Relaxed point defects in Zn2Ti3O8 (P4332)

Each is one defect in a periodic cell, named by the atoms that it adds and removes. Nearby atoms may have rearranged, and its site needn't be the most stable one. Unless it was free, the lattice is the bulk crystal's, which may come from another functional.

Ti in place of one O atom (O63Ti25Zn16, charge +3, atomic moments summing to 0.9 μB), loosely relaxed in r2SCAN:
104
Lattice="8.3754 8.3754 0 8.3754 0 -8.3754 0 8.3754 -8.3754" pbc="T T T"
Zn 14.596 14.709 -14.727
Zn 10.292 10.314 -14.398
Ti 9.436 7.341 -13.653
Ti 7.327 9.553 -13.729
O 13.483 13.476 -13.731
Ti 13.702 11.625 -13.617
O 7.467 7.454 -13.537
O 11.64 11.639 -13.471
Ti 11.516 13.691 -13.526
Zn 8.446 12.559 -12.49
O 7.528 9.314 -11.712
O 13.476 11.405 -11.651
O 11.403 13.469 -11.665
O 9.347 7.447 -11.596
O 11.357 9.566 -11.649
Ti 7.287 7.23 -11.544
O 7.453 5.406 -11.4
O 5.398 7.454 -11.428
Ti 9.537 9.413 -11.393
O 9.542 11.354 -11.387
Ti 11.651 11.538 -11.435
Zn 6.343 10.431 -10.526
Zn 14.723 10.418 -10.537
Zn 10.397 14.597 -10.477
Zn 10.424 6.217 -10.41
O 7.23 7.234 -9.608
Ti 5.157 7.349 -9.557
O 11.361 11.654 -9.566
O 7.472 3.276 -9.539
Ti 13.493 7.321 -9.539
O 9.319 9.546 -9.52
O 7.492 11.666 -9.542
Ti 7.249 5.094 -9.415
Ti 7.197 13.517 -9.432
Ti 9.448 3.017 -9.276
O 9.289 5.081 -9.293
O 5.394 5.412 -9.314
O 3.272 7.243 -9.344
O 11.649 7.217 -9.289
O 5.368 9.267 -9.291
O 13.714 9.3 -9.302
Ti 9.436 11.44 -9.288
O 9.309 13.484 -9.267
Zn 8.321 8.323 -8.36
Zn 12.502 4.246 -8.307
Zn 4.147 4.256 -8.335
O 7.48 5.353 -7.491
O 5.071 7.446 -7.475
Ti 3.131 7.455 -7.474
O 13.49 7.49 -7.471
Ti 13.596 9.518 -7.486
O 7.489 13.748 -7.467
O 9.557 3.244 -7.44
O 9.567 7.182 -7.438
Ti 5.215 9.572 -7.419
O 9.538 11.656 -7.432
O 1.169 7.275 -7.297
Ti 11.4 7.423 -7.324
Ti 9.325 13.576 -7.291
O 7.201 0.974 -7.188
O 5.107 3.005 -7.161
Ti 9.341 5.2 -7.217
O 3.001 5.41 -7.177
O 11.371 5.376 -7.195
O 3.26 9.275 -7.201
O 7.165 9.307 -7.185
O 11.672 9.282 -7.203
O 5.137 11.392 -7.203
Zn 6.293 6.362 -6.365
Zn 10.531 10.486 -6.226
O 9.556 5.125 -5.376
O 11.636 7.173 -5.38
O 5.358 9.564 -5.393
O 5.418 1.162 -5.338
O 5.123 5.146 -5.337
O 1.145 5.309 -5.306
O 3.033 7.251 -5.318
Ti 7.433 9.438 -5.339
O 7.222 3.044 -5.159
Ti 5.336 3.281 -5.243
O 3.278 3.324 -5.131
Ti 3.236 5.264 -5.125
O 7.207 7.476 -5.094
O 9.278 9.546 -5.103
O 7.182 11.389 -5.117
Zn 12.56 8.425 -4.254
Zn 4.255 8.456 -4.234
Zn 0.049 4.108 -4.117
O 3.002 1.2 -3.271
O 5.101 3.02 -3.322
O 3.05 5.108 -3.294
Ti 7.324 7.24 -3.253
O 7.47 9.287 -3.286
Ti 9.516 9.324 -3.146
O 1.212 3.013 -3.002
Ti 3.236 3.13 -3.004
O 7.443 5.385 -2.993
O 5.357 7.443 -3.01
O 9.28 7.478 -3.036
O 0.941 1.179 -1.186
O 3.025 3.246 -1.181
O 7.183 7.189 -1.187
O 5.365 5.369 -0.933
Zn 8.29 8.347 -0.077

Ti in place of one O atom (O63Ti25Zn16, charge +1, atomic moments summing to 2.6 μB), loosely relaxed in r2SCAN:
104
Lattice="8.3754 8.3754 0 8.3754 0 -8.3754 0 8.3754 -8.3754" pbc="T T T"
Zn 14.593 14.711 -14.716
Zn 10.259 10.301 -14.379
Ti 7.456 9.493 -13.747
O 13.475 13.471 -13.732
Ti 9.413 7.451 -13.627
Ti 13.697 11.623 -13.615
O 7.399 7.405 -13.534
O 11.641 11.639 -13.466
Ti 11.513 13.695 -13.528
Zn 8.441 12.557 -12.498
O 7.531 9.321 -11.706
O 11.402 13.472 -11.669
O 9.365 7.439 -11.568
O 11.373 9.576 -11.648
O 13.478 11.412 -11.644
Ti 7.266 7.241 -11.535
O 7.45 5.391 -11.375
O 5.362 7.49 -11.432
Ti 9.536 9.408 -11.431
O 9.549 11.378 -11.373
Ti 11.648 11.54 -11.433
Zn 6.346 10.422 -10.533
Zn 14.719 10.419 -10.521
Zn 10.4 14.603 -10.469
Zn 10.42 6.214 -10.416
O 7.231 7.224 -9.562
O 11.361 11.654 -9.564
O 7.478 3.273 -9.532
Ti 5.174 7.344 -9.546
Ti 13.492 7.332 -9.534
O 9.311 9.554 -9.519
O 7.486 11.668 -9.547
Ti 7.241 5.104 -9.422
Ti 7.204 13.519 -9.428
Ti 9.452 3.02 -9.28
O 9.298 5.079 -9.287
O 5.395 5.382 -9.309
O 3.26 7.212 -9.343
O 11.648 7.213 -9.294
O 5.37 9.293 -9.278
O 13.711 9.291 -9.3
Ti 9.432 11.433 -9.301
O 9.299 13.494 -9.264
Zn 8.322 8.326 -8.362
Zn 12.501 4.24 -8.316
Zn 4.141 4.255 -8.33
O 7.488 5.346 -7.48
Ti 3.148 7.444 -7.464
O 5.096 7.451 -7.452
O 13.479 7.476 -7.475
Ti 13.625 9.522 -7.457
O 7.478 13.739 -7.471
O 9.567 3.248 -7.446
O 9.57 7.18 -7.437
Ti 5.202 9.562 -7.424
O 9.529 11.665 -7.434
O 1.16 7.262 -7.296
Ti 11.407 7.431 -7.327
Ti 9.32 13.58 -7.271
O 7.194 0.954 -7.229
O 5.107 3.004 -7.188
Ti 9.341 5.201 -7.225
O 2.994 5.395 -7.179
O 11.377 5.372 -7.197
O 3.265 9.284 -7.195
O 7.172 9.319 -7.176
O 11.662 9.28 -7.209
O 5.135 11.394 -7.198
Zn 6.284 6.336 -6.349
Zn 10.532 10.495 -6.231
O 5.405 1.188 -5.377
O 9.561 5.131 -5.377
O 11.629 7.175 -5.384
O 5.359 9.569 -5.38
O 5.114 5.121 -5.349
O 1.129 5.33 -5.319
O 3.067 7.236 -5.324
Ti 7.423 9.441 -5.338
Ti 5.38 3.213 -5.247
O 7.215 3.081 -5.14
O 3.251 3.319 -5.122
Ti 3.244 5.273 -5.138
O 7.205 7.478 -5.093
O 9.271 9.549 -5.109
O 7.181 11.396 -5.109
Zn 12.588 8.444 -4.285
Zn 4.245 8.443 -4.245
Zn 0.054 4.138 -4.124
O 2.993 1.199 -3.292
O 5.094 3.009 -3.31
O 3.051 5.103 -3.294
O 7.464 9.291 -3.281
Ti 7.323 7.244 -3.25
Ti 9.521 9.33 -3.152
O 1.198 3.012 -3.007
Ti 3.237 3.139 -3.033
O 7.447 5.392 -2.995
O 5.356 7.444 -3.01
O 9.276 7.481 -3.042
O 0.952 1.179 -1.192
O 3.022 3.25 -1.195
O 7.183 7.19 -1.189
O 5.367 5.369 -0.936
Zn 8.315 8.333 -0.082

Ti in place of one O atom (O63Ti25Zn16, charge +5, atomic moments summing to 0.6 μB), loosely relaxed in r2SCAN:
104
Lattice="8.3754 8.3754 0 8.3754 0 -8.3754 0 8.3754 -8.3754" pbc="T T T"
Zn 10.77 10.735 -14.845
Zn 14.581 14.703 -14.738
Ti 7.261 9.468 -13.735
O 13.48 13.489 -13.717
Ti 13.726 11.642 -13.605
Ti 9.453 7.19 -13.543
O 7.464 7.412 -13.515
O 11.647 11.671 -13.456
Ti 11.518 13.743 -13.511
Zn 8.381 4.092 -12.454
Zn 8.459 12.542 -12.508
O 7.561 9.28 -11.691
O 11.294 9.554 -11.706
O 13.456 11.39 -11.658
O 11.383 13.451 -11.66
O 9.38 7.439 -11.647
Ti 7.195 7.227 -11.529
O 7.431 5.417 -11.399
O 5.348 7.447 -11.412
O 9.513 11.314 -11.37
Ti 11.633 11.52 -11.438
Ti 9.508 9.393 -11.25
Zn 6.34 10.432 -10.515
Zn 14.715 10.414 -10.549
Zn 10.403 14.6 -10.484
Zn 10.461 6.18 -10.398
O 7.452 3.292 -9.569
O 7.209 7.245 -9.605
Ti 13.503 7.332 -9.558
O 11.353 11.648 -9.565
Ti 5.112 7.337 -9.518
O 7.508 11.657 -9.535
Ti 7.184 13.511 -9.464
Ti 7.236 5.114 -9.412
O 9.365 9.534 -9.437
Ti 9.401 3.039 -9.343
O 9.261 5.117 -9.307
O 5.372 5.423 -9.304
O 3.232 7.235 -9.299
O 11.655 7.225 -9.302
O 5.365 9.262 -9.286
O 13.718 9.302 -9.312
Ti 9.445 11.456 -9.275
O 9.322 13.492 -9.243
Zn 4.156 4.237 -8.328
Zn 12.514 4.283 -8.333
Zn 8.295 8.295 -8.335
O 9.493 3.289 -7.482
O 7.465 5.372 -7.494
O 5.054 7.447 -7.459
O 13.491 7.492 -7.482
Ti 13.592 9.521 -7.503
O 7.479 13.727 -7.469
O 9.573 7.195 -7.434
Ti 3.096 7.425 -7.434
Ti 5.266 9.559 -7.424
O 9.528 11.661 -7.413
Ti 11.415 7.432 -7.345
Ti 9.288 13.534 -7.313
O 7.22 0.937 -7.175
O 5.138 3.002 -7.151
Ti 9.321 5.254 -7.219
O 2.995 5.398 -7.159
O 11.372 5.38 -7.189
O 1.131 7.27 -7.183
O 3.262 9.243 -7.212
O 7.171 9.327 -7.186
O 11.682 9.293 -7.224
O 5.054 11.38 -7.19
Zn 6.295 6.376 -6.356
Zn 10.544 10.471 -6.216
O 9.56 5.129 -5.383
O 11.626 7.2 -5.388
O 5.364 9.568 -5.389
O 5.401 1.141 -5.333
O 5.16 5.133 -5.321
O 1.078 5.305 -5.32
O 3.005 7.24 -5.288
Ti 7.44 9.435 -5.321
Ti 5.396 3.257 -5.236
O 7.259 2.973 -5.141
O 3.299 3.322 -5.143
Ti 3.303 5.229 -5.145
O 7.226 7.483 -5.1
O 9.283 9.553 -5.095
O 7.186 11.396 -5.13
Zn 12.525 8.433 -4.238
Zn 4.254 8.469 -4.229
O 3 1.218 -3.251
O 5.113 3.014 -3.321
O 3.046 5.108 -3.323
Ti 7.333 7.233 -3.261
O 7.475 9.287 -3.289
Ti 9.517 9.317 -3.142
O 1.208 3.025 -3.003
Ti 3.251 3.133 -2.994
O 7.462 5.372 -3.001
O 5.37 7.447 -3.023
O 9.286 7.479 -3.035
O 0.931 1.193 -1.182
O 3.005 3.273 -1.179
O 7.193 7.176 -1.189
O 5.367 5.371 -0.968
Zn 8.306 8.332 -0.08

One interstitial Zn atom (O128Ti48Zn33, charge +2), relaxed in r2SCAN:
209
Lattice="8.3754 -8.3754 -8.3754 8.3754 8.3754 -8.3754 8.3754 -8.3754 8.3754" pbc="T T T"
O 15.568 0.936 -15.569
O 13.751 1.19 -13.751
O 15.589 -0.909 -13.485
Zn 12.622 0.052 -12.621
O 19.785 -3.28 -11.656
Ti 15.701 -1.116 -11.654
O 15.84 0.901 -11.654
O 13.461 3.024 -11.656
O 17.927 -5.354 -11.359
Ti 11.625 -5.235 -11.407
Ti 20.03 -5.238 -11.448
O 15.816 -3.004 -11.4
O 13.759 -0.926 -11.373
Ti 11.616 3.141 -11.416
Zn 14.702 2.044 -10.525
Zn 18.8 -2.138 -10.425
Zn 10.411 6.229 -10.41
O 17.69 -7.169 -9.553
O 11.387 -5.123 -9.555
O 19.776 -5.123 -9.559
O 15.584 -1.203 -9.551
O 11.376 3.258 -9.571
Ti 15.608 -3.185 -9.514
Ti 13.497 -1.042 -9.522
Ti 17.891 -5.329 -9.378
O 15.813 -5.106 -9.426
O 13.717 -7.459 -9.263
Ti 9.428 -5.347 -9.321
O 9.281 -3.282 -9.279
O 17.663 -3.276 -9.287
O 13.769 -3.01 -9.315
O 11.66 -1.169 -9.29
O 13.734 0.902 -9.281
Ti 9.418 3.041 -9.321
O 9.281 5.092 -9.281
Zn 16.691 -0.025 -8.435
Zn 12.517 -4.134 -8.323
Zn 12.507 4.238 -8.33
O 21.838 -9.275 -7.472
O 9.537 -5.097 -7.47
O 17.802 -5.125 -7.457
O 7.47 -3.023 -7.459
O 13.478 -0.917 -7.472
O 9.54 3.271 -7.47
O 7.463 5.346 -7.464
O 13.481 -9.266 -7.447
Ti 13.518 -7.285 -7.423
Ti 21.979 -7.228 -7.44
O 15.832 -3.136 -7.438
O 9.571 -1.187 -7.445
Ti 13.613 1.148 -7.428
O 9.547 7.19 -7.443
Ti 11.377 -9.353 -7.331
Ti 19.782 -9.313 -7.328
Zn 15.705 -5.235 -7.328
Ti 11.416 -0.947 -7.328
O 11.631 -7.465 -7.216
O 20.02 -7.461 -7.217
O 15.594 -7.333 -7.2
O 13.605 -5.364 -7.219
O 21.871 -5.377 -7.191
Ti 9.321 -3.144 -7.228
O 11.386 -3.008 -7.185
Ti 17.754 -3.048 -7.234
O 19.735 -3.012 -7.209
O 7.198 0.93 -7.186
O 11.656 0.898 -7.211
O 15.566 0.932 -7.186
O 13.492 2.999 -7.198
Ti 9.302 5.218 -7.23
Zn 14.603 -2.048 -6.334
Zn 10.494 -6.223 -6.222
Zn 18.89 -6.229 -6.228
Zn 10.524 2.139 -6.231
O 11.623 -9.563 -5.373
O 20.005 -9.558 -5.37
Ti 7.426 -7.313 -5.354
O 13.745 -7.193 -5.37
O 9.567 -3.265 -5.376
O 17.928 -3.248 -5.394
O 11.638 -1.191 -5.367
O 5.377 1.189 -5.376
O 13.751 1.188 -5.378
O 9.564 5.117 -5.381
Ti 15.798 -7.421 -5.277
O 13.479 -3.3 -5.342
Ti 7.428 1.051 -5.336
O 15.575 -5.344 -5.23
Ti 5.336 -5.135 -5.238
Ti 5.335 3.253 -5.228
Ti 11.516 -11.41 -5.129
Ti 19.891 -11.406 -5.124
O 15.591 -9.307 -5.098
O 9.275 -7.212 -5.093
O 17.638 -7.221 -5.104
O 7.186 -5.365 -5.117
O 11.672 -5.115 -5.105
Ti 13.653 -5.14 -5.143
O 20.021 -5.091 -5.102
Ti 11.511 -3.028 -5.134
O 7.211 -0.907 -5.086
O 15.592 -0.918 -5.102
O 9.28 1.172 -5.089
O 7.186 3.003 -5.12
O 11.655 3.277 -5.089
Zn 12.607 -8.331 -4.232
Zn 12.621 0.059 -4.24
Zn 8.435 4.129 -4.162
Zn 8.426 -4.233 -4.132
Zn 16.804 -4.24 -4.142
O 19.777 -11.652 -3.276
O 15.822 -7.458 -3.297
O 19.747 -7.196 -3.263
O 13.473 -5.347 -3.257
O 11.395 -3.29 -3.284
O 19.769 -3.273 -3.285
O 7.472 0.915 -3.27
O 15.847 0.9 -3.288
O 11.373 1.196 -3.262
O 5.101 3.029 -3.269
O 13.485 3.025 -3.279
Ti 15.707 -9.562 -3.209
O 11.376 -7.189 -3.248
Ti 15.703 -1.156 -3.25
Ti 7.328 -1.147 -3.24
Ti 9.528 -7.434 -3.141
Ti 17.91 -7.428 -3.137
Ti 9.522 0.934 -3.144
O 17.945 -13.754 -2.993
O 15.819 -11.392 -3.002
O 9.283 -9.282 -3.033
O 13.749 -9.316 -3
O 17.648 -9.279 -3.019
O 9.568 -5.371 -3.002
O 17.93 -5.378 -3.011
Ti 11.585 -5.232 -3.002
O 7.445 -2.992 -3.001
O 15.815 -3.008 -3.012
O 5.367 -0.925 -2.997
O 9.29 -0.903 -3.018
O 13.745 -0.933 -3.005
Zn 14.715 -6.341 -2.119
Zn 6.334 2.041 -2.139
Zn 18.785 -10.527 -2.042
Zn 10.417 -2.153 -2.036
O 15.84 -13.476 -1.157
O 15.568 -9.561 -1.193
Ti 13.504 -9.422 -1.153
O 9.305 -7.182 -1.188
O 17.673 -7.187 -1.192
O 7.459 -5.093 -1.164
O 11.378 -5.119 -1.172
O 15.841 -5.092 -1.161
O 7.184 -1.177 -1.179
O 15.56 -1.195 -1.194
Ti 5.134 -1.051 -1.16
Ti 13.499 -1.047 -1.157
Ti 15.591 -3.242 -1.053
Ti 15.606 -11.637 -1.03
Ti 7.228 -3.242 -1.043
O 13.757 -11.374 -0.929
O 11.656 -9.529 -0.908
O 13.727 -7.47 -0.9
Ti 9.406 -5.333 -0.927
O 9.279 -3.282 -0.905
O 5.376 -2.995 -0.922
O 13.746 -3.006 -0.932
O 3.284 -1.168 -0.897
O 11.652 -1.161 -0.911
O 13.725 0.912 -0.911
Zn 16.705 -8.431 -0.05
Zn 16.683 -0.057 -0.066
Zn 8.323 -0.045 -0.053
Zn 12.538 -12.503 0.059
Zn 12.506 -4.121 0.068
O 9.559 -9.537 0.935
O 13.464 -9.284 0.911
Ti 13.627 -7.208 0.949
O 9.533 -5.098 0.913
O 7.47 -3.026 0.91
O 9.554 -1.176 0.936
Ti 11.448 -9.283 1.05
O 11.654 -7.453 1.162
O 13.499 -5.369 1.183
Ti 9.321 -3.135 1.159
O 3.002 -2.995 1.183
O 11.368 -2.993 1.191
Zn 14.606 -10.414 2.049
Zn 6.222 -2.069 2.035
Zn 14.59 -2.038 2.027
Zn 10.525 -6.214 2.16
O 13.464 -11.658 3.016
O 11.637 -9.566 2.991
Ti 7.44 -7.335 3.04
O 5.092 -3.288 3.024
O 9.557 -3.256 3.005
O 13.474 -3.277 3.026
Ti 5.355 -5.137 3.125
Ti 11.52 -11.416 3.254
O 9.286 -7.214 3.276
O 7.194 -5.371 3.252
O 11.663 -5.091 3.288
Zn 12.615 -8.318 4.128
Zn 8.441 -4.256 4.245
O 11.38 -7.193 5.121
Ti 9.532 -7.439 5.235
O 9.286 -9.287 5.349
Zn 6.349 -6.348 6.226
O 9.307 -7.193 7.194

Ti in place of one Zn atom (O128Ti49Zn31, charge +2), relaxed in r2SCAN:
208
Lattice="8.3754 -8.3754 -8.3754 8.3754 8.3754 -8.3754 8.3754 -8.3754 8.3754" pbc="T T T"
O 15.649 0.857 -15.601
O 15.589 -0.907 -13.464
Zn 12.632 0.062 -12.626
O 19.767 -3.27 -11.658
O 13.48 3.016 -11.67
Ti 15.707 -1.175 -11.612
Ti 11.633 -5.245 -11.408
Ti 19.987 -5.237 -11.408
O 15.814 -3.01 -11.382
O 13.749 -0.925 -11.38
Ti 11.632 3.139 -11.426
Zn 10.423 -2.137 -10.419
Zn 18.782 -2.149 -10.407
Zn 10.432 6.218 -10.422
O 17.681 -7.189 -9.559
O 11.371 -5.127 -9.553
O 19.756 -5.12 -9.564
O 15.563 -1.188 -9.569
O 11.388 3.252 -9.566
O 15.837 -5.097 -9.538
Ti 13.505 -1.047 -9.531
Ti 15.597 -3.253 -9.413
O 13.728 -7.467 -9.279
O 22.127 -7.461 -9.267
Ti 9.426 -5.255 -9.304
Ti 17.794 -5.341 -9.317
O 9.293 -3.293 -9.284
O 17.651 -3.283 -9.28
O 13.748 -3.001 -9.306
O 11.658 -1.163 -9.284
O 13.723 0.916 -9.285
Ti 9.456 3.015 -9.343
O 9.285 5.086 -9.283
Zn 16.697 -0.058 -8.435
Zn 12.506 -4.124 -8.319
Zn 20.874 -4.126 -8.323
O 13.458 -9.282 -7.458
O 21.837 -9.282 -7.466
O 9.537 -5.101 -7.46
O 17.911 -5.096 -7.47
O 7.472 -3.022 -7.468
O 15.842 -3.026 -7.464
O 13.469 -0.899 -7.473
O 9.532 3.268 -7.465
O 7.484 5.377 -7.462
Ti 13.627 -7.194 -7.436
Ti 21.912 -7.217 -7.429
O 9.564 -1.185 -7.443
Ti 13.597 1.156 -7.443
Ti 11.495 -9.302 -7.324
Ti 19.765 -9.341 -7.296
Ti 11.417 -0.944 -7.328
O 11.649 -7.459 -7.214
O 20.019 -7.464 -7.22
O 15.565 -7.442 -7.188
O 13.499 -5.361 -7.19
O 21.88 -5.375 -7.208
Ti 9.316 -3.124 -7.196
Ti 17.692 -3.138 -7.225
O 11.374 -2.999 -7.179
O 19.749 -3 -7.187
O 7.193 0.93 -7.19
O 11.65 0.907 -7.216
O 15.568 0.939 -7.195
O 13.479 3.004 -7.191
Ti 9.324 5.161 -7.218
O 11.337 5.399 -7.198
Zn 14.594 -2.041 -6.354
Zn 14.614 -10.418 -6.328
Zn 22.968 -10.422 -6.319
Zn 10.543 -6.207 -6.208
Zn 18.885 -6.214 -6.223
Zn 10.528 2.134 -6.214
O 11.624 -9.552 -5.38
O 20.003 -9.565 -5.363
O 13.752 -7.178 -5.378
O 22.149 -7.197 -5.414
O 9.561 -3.252 -5.362
O 17.934 -3.256 -5.372
O 11.648 -1.182 -5.367
O 13.756 1.189 -5.373
O 9.544 5.129 -5.376
Ti 7.447 -7.325 -5.256
Ti 15.807 -7.327 -5.335
O 13.484 -3.273 -5.341
Ti 7.434 1.043 -5.341
Ti 5.343 -5.117 -5.245
Ti 13.723 -5.122 -5.222
Ti 5.343 3.236 -5.238
Ti 11.506 -11.408 -5.118
Ti 19.889 -11.425 -5.119
O 15.588 -9.283 -5.094
O 9.292 -7.213 -5.102
O 17.658 -7.215 -5.102
O 7.198 -5.379 -5.127
O 15.569 -5.366 -5.103
O 11.668 -5.083 -5.084
O 20.044 -5.099 -5.102
Ti 11.53 -3.027 -5.123
O 7.213 -0.913 -5.097
O 15.599 -0.912 -5.109
O 9.281 1.16 -5.096
O 7.187 3.005 -5.12
O 11.649 3.293 -5.1
Zn 12.626 -8.318 -4.245
Zn 12.629 0.053 -4.228
Zn 16.812 -12.625 -4.119
Zn 8.432 -4.244 -4.125
Zn 16.804 -4.227 -4.123
Zn 8.428 4.124 -4.127
O 19.767 -11.669 -3.272
O 7.468 -7.457 -3.294
O 15.852 -7.472 -3.282
O 11.389 -7.19 -3.252
O 19.755 -7.19 -3.272
O 13.478 -5.34 -3.268
O 11.41 -3.267 -3.274
O 19.782 -3.285 -3.287
Ti 7.337 -1.154 -3.253
Ti 15.703 -1.124 -3.295
O 7.471 0.901 -3.284
O 11.38 1.184 -3.257
O 5.094 3.016 -3.271
O 13.464 3.031 -3.286
Ti 15.704 -9.531 -3.246
Ti 17.906 -7.443 -3.154
Ti 9.556 -7.435 -3.125
Ti 9.527 0.941 -3.139
O 15.825 -11.379 -3.002
O 9.283 -9.279 -3.023
O 13.75 -9.305 -3.004
O 17.666 -9.284 -3.029
O 9.572 -5.377 -3
O 17.94 -5.373 -2.996
Ti 11.629 -5.221 -3.028
O 7.445 -3.003 -3.002
O 15.832 -2.968 -2.967
O 5.37 -0.936 -3.01
O 9.287 -0.908 -3.027
O 13.784 -0.918 -2.969
O 9.564 2.998 -3.001
Zn 14.71 -6.353 -2.158
Zn 6.344 2.031 -2.15
Zn 6.332 -6.327 -2.137
Zn 10.398 -2.157 -2.042
O 15.844 -13.463 -1.162
O 15.563 -9.568 -1.189
Ti 13.498 -9.413 -1.155
O 9.308 -7.187 -1.186
O 17.69 -7.195 -1.183
O 7.467 -5.093 -1.164
O 11.384 -5.102 -1.182
O 15.839 -5.108 -1.152
O 7.182 -1.188 -1.188
Ti 5.139 -1.044 -1.175
O 17.607 -15.601 -1.102
O 15.642 -1.108 -1.109
Ti 13.456 -1.048 -1.125
Ti 15.576 -11.611 -1.044
Ti 15.627 -3.295 -1.048
Ti 7.22 -3.245 -1.047
O 13.741 -11.381 -0.937
O 11.654 -9.537 -0.914
O 13.725 -7.463 -0.909
Ti 9.423 -5.334 -0.945
O 9.279 -3.281 -0.9
O 5.372 -3.001 -0.926
O 13.782 -2.967 -0.919
O 3.287 -1.161 -0.907
O 11.642 -1.152 -0.913
Zn 16.693 -8.434 -0.054
Zn 8.317 -0.054 -0.059
Ti 16.705 -0.046 -0.047
Zn 4.125 -4.118 0.061
Zn 12.524 -4.122 0.053
O 9.562 -9.558 0.929
O 13.467 -9.279 0.9
Ti 13.613 -7.224 0.94
O 9.535 -5.101 0.906
O 7.466 -3.027 0.915
O 9.556 -1.182 0.938
O 1.15 -1.101 0.856
Ti 11.41 -9.316 1.042
O 11.655 -7.469 1.159
O 13.495 -5.371 1.183
Ti 9.308 -3.153 1.155
O 11.378 -2.995 1.188
Zn 14.601 -10.406 2.03
Zn 10.537 -6.222 2.133
O 13.481 -11.657 3.016
O 11.631 -9.563 3.004
Ti 7.409 -7.295 3.014
O 13.75 -7.186 2.997
O 5.082 -3.271 3.015
O 9.561 -3.271 3.003
O 13.465 -3.287 3.03
Ti 5.326 -5.119 3.138
Ti 11.514 -11.407 3.236
O 9.286 -7.219 3.267
O 7.186 -5.363 3.251
O 11.652 -5.101 3.292
Zn 12.625 -8.322 4.123
O 7.469 -7.465 5.085
O 11.375 -7.207 5.128
Ti 9.533 -7.427 5.16
O 9.289 -9.266 5.375
O 9.554 -5.413 5.398
Zn 6.329 -6.319 6.217
